Relaxed structures: Pm-3m SrTl(110) on F-43m BP(110)

2 cells of SrTl(110) on 3 of BP(110), with [1-10] along [1-1-2]; the film is strained by −2.8% and −2.8% in the plane and +1.5% along its normal. The learned potential PET-MAD placed the film on the substrate, for up to three pairs of terminations. DFT then relaxed up to 6 Å on each side of the interface, with the rest of the substrate held and the rest of the film rigid, and the same atoms of each slab alone.

The interface (42 B, 42 P, 10 Sr and 10 Tl atoms), relaxed in r2SCAN+rVV10:
104
Lattice="3.201 4.527 0 -6.4021 4.527 0 0 0 50.4" pbc="T T F"
P 0 1.087 7.677
P -3.201 5.614 7.677
P 0 5.614 7.677
B -1.599 2.029 8.148
B -4.801 6.556 8.148
B -1.599 6.556 8.148
B 0 0.004 9.396
P -4.801 3.427 9.419
P -1.6 3.427 9.419
P 1.601 3.427 9.419
B -3.201 4.531 9.396
B 0 4.531 9.396
P 0.001 1.128 11.016
B -1.599 2.262 11.029
P -3.2 5.655 11.016
P 0.001 5.655 11.016
B -4.801 6.789 11.029
B -1.6 6.789 11.029
B 0 0 12.623
P -4.802 3.395 12.623
P -1.601 3.395 12.623
P 1.601 3.395 12.623
B -3.201 4.527 12.623
B 0 4.527 12.623
P 0 1.132 14.223
B -1.6 2.264 14.223
B 1.6 2.263 14.223
P -3.201 5.659 14.223
P 0 5.659 14.223
B -1.601 6.79 14.223
B 0 0 15.824
P -4.802 3.395 15.824
P -1.601 3.395 15.824
P 1.601 3.395 15.824
B -3.201 4.527 15.824
B 0 4.527 15.824
P 0 1.132 17.424
B -1.6 2.264 17.424
B 1.6 2.263 17.424
P -3.201 5.659 17.424
P 0 5.659 17.424
B -1.601 6.79 17.424
B 0 0 19.025
P -4.802 3.395 19.025
P -1.601 3.395 19.025
P 1.601 3.395 19.025
B -3.201 4.527 19.025
B 0 4.527 19.025
P 0 1.132 20.625
B -1.6 2.264 20.625
B 1.6 2.263 20.625
P -3.201 5.659 20.625
P 0 5.659 20.625
B -1.601 6.79 20.625
B 0 0 22.226
P -4.802 3.395 22.226
P -1.601 3.395 22.226
P 1.601 3.395 22.226
B -3.201 4.527 22.226
B 0 4.527 22.226
P -0.003 1.132 23.835
B -1.603 2.263 23.825
P -3.201 5.657 23.838
P -0.003 5.665 23.813
B -4.801 6.788 23.827
B -1.604 6.794 23.828
P -1.603 3.395 25.436
P 1.596 3.391 25.433
B -3.206 4.526 25.449
B -0.003 4.52 25.391
B 3.196 4.524 25.437
P -1.608 7.924 25.436
B -1.586 2.233 27.016
P -0.022 5.686 26.992
B -4.804 6.767 27.023
B -1.62 6.798 27.03
P 0.003 1.111 27.067
P -3.2 5.667 27.075
B -0.041 4.309 28.266
P 1.577 3.401 28.643
B -3.213 4.466 28.577
B -3.192 9.039 28.647
P -1.626 3.392 28.693
P -1.585 7.88 28.685
Tl 0.407 1.707 30.58
Sr 0.152 5.678 30.605
Tl -3.143 4.53 31.194
Sr -3.148 7.717 31.225
Sr -1.375 3.2 33.685
Tl -1.349 6.554 33.848
Tl 1.697 4.425 34.03
Sr -4.66 5.489 33.964
Tl 0.135 2.124 36.783
Tl -3.066 4.388 36.783
Sr 0.135 5.52 36.783
Sr -3.066 7.783 36.783
Sr -1.464 3.254 39.603
Sr -4.665 5.517 39.603
Tl 1.74 4.385 39.903
Tl -1.462 6.648 39.903
Tl 0.153 2.145 42.409
Tl -3.048 4.408 42.409
Sr 0.15 5.537 42.765
Sr -3.051 7.801 42.765

The strained slab of Pm-3m SrTl(110) alone (10 Sr and 10 Tl atoms), relaxed in r2SCAN+rVV10:
20
Lattice="3.201 4.527 0 -6.4021 4.527 0 0 0 25.6" pbc="T T F"
Sr 0.103 5.516 6.869
Sr -3.099 7.779 6.867
Tl 0.104 2.118 7.12
Tl -3.102 4.386 7.12
Tl 1.702 4.376 9.71
Tl -1.507 6.644 9.71
Sr -1.504 3.246 9.937
Sr -4.705 5.51 9.941
Tl 0.094 2.114 12.787
Tl -3.107 4.377 12.787
Sr 0.094 5.509 12.787
Sr -3.107 7.772 12.787
Sr -1.504 3.243 15.607
Sr -4.705 5.507 15.607
Tl 1.699 4.374 15.907
Tl -1.502 6.638 15.907
Tl 0.112 2.134 18.413
Tl -3.089 4.398 18.413
Sr 0.11 5.526 18.769
Sr -3.091 7.79 18.769
